Relaxed structures: In0.1875Ga0.8125Sb/Al0.6875Ga0.3125Sb on GaSb(001)

Each layer is strained to the substrate's lattice, and an alloy is one quasirandom cell.

A superlattice of the two layers (Al18Ga26In4Sb48), relaxed in r2SCAN:
96
Lattice="8.6394 0 0 0 8.6394 0 0 0 37.3529" pbc="T T T"
In 0.001 0.001 0.826
Ga 4.319 0.001 0.773
Ga 0.001 4.319 0.811
Ga 4.319 4.319 0.769
Sb 2.188 4.319 2.332
Sb 6.452 4.32 2.331
Sb 2.276 0 2.416
Sb 6.364 0 2.415
Ga 2.224 2.18 3.903
Ga 6.417 2.18 3.902
Ga 2.224 6.459 3.902
Ga 6.417 6.459 3.902
Sb 0.001 2.16 5.318
Sb 0.001 6.479 5.318
Sb 4.321 2.173 5.532
Sb 4.321 6.466 5.531
In 0 0 7.056
Ga 4.32 0 7.078
In 0 4.32 7.055
Ga 4.32 4.32 7.071
Sb 2.244 0 8.71
Sb 6.397 0 8.71
Sb 2.258 4.32 8.686
Sb 6.382 4.32 8.686
Ga 2.211 2.176 10.223
Ga 6.429 2.175 10.223
Ga 2.211 6.464 10.223
Ga 6.43 6.464 10.223
Sb 0 2.243 11.678
Sb 0.001 6.396 11.678
Sb 4.32 2.159 11.824
Sb 4.32 6.48 11.824
In 0 0 13.317
Ga 0 4.32 13.309
Ga 4.32 4.32 13.35
Ga 4.32 0 13.357
Sb 2.155 4.32 14.873
Sb 6.485 4.32 14.873
Sb 2.238 0 14.958
Sb 6.402 0 14.958
Ga 2.176 2.18 16.443
Ga 6.464 2.18 16.444
Ga 2.176 6.46 16.444
Ga 6.464 6.46 16.444
Sb 0.001 2.162 17.961
Sb 4.32 2.177 17.999
Sb 0 6.477 17.962
Sb 4.32 6.463 17.999
Al 0 0 19.512
Ga 4.319 0 19.516
Al 0 4.319 19.516
Al 4.319 4.319 19.563
Sb 2.167 0 21.069
Sb 6.472 0.001 21.068
Sb 2.148 4.319 21.089
Sb 6.492 4.318 21.087
Al 2.162 2.158 22.636
Al 6.478 2.158 22.636
Al 2.161 6.482 22.634
Al 6.478 6.482 22.63
Sb 0 2.155 24.188
Sb 4.32 2.167 24.195
Sb 4.322 6.472 24.189
Sb 8.636 6.485 24.182
Ga 4.322 4.323 25.743
Al 8.638 4.323 25.736
Al 4.321 8.636 25.74
Al 8.637 8.636 25.741
Sb 6.479 0 27.289
Sb 2.168 4.327 27.283
Sb 6.471 4.32 27.29
Sb 2.159 8.632 27.282
Al 2.162 2.155 28.826
Ga 6.472 2.156 28.826
Ga 2.164 6.483 28.824
Ga 6.474 6.484 28.825
Sb 4.325 2.144 30.37
Sb 8.63 2.161 30.364
Sb 4.319 6.495 30.363
Sb 8.638 6.48 30.357
Al 4.323 4.321 31.891
Al 8.636 4.322 31.911
Ga 4.322 8.637 31.925
Al 8.635 8.638 31.914
Sb 2.175 4.32 33.443
Sb 6.464 4.323 33.45
Sb 2.162 0 33.471
Sb 6.476 8.637 33.477
Al 2.176 2.175 35.013
Al 6.464 2.175 35.014
Al 2.176 6.465 35.013
Al 6.464 6.466 35.019
Sb 0.001 2.246 36.531
Sb 0.002 6.394 36.533
Sb 4.319 2.159 36.588
Sb 4.318 6.48 36.59
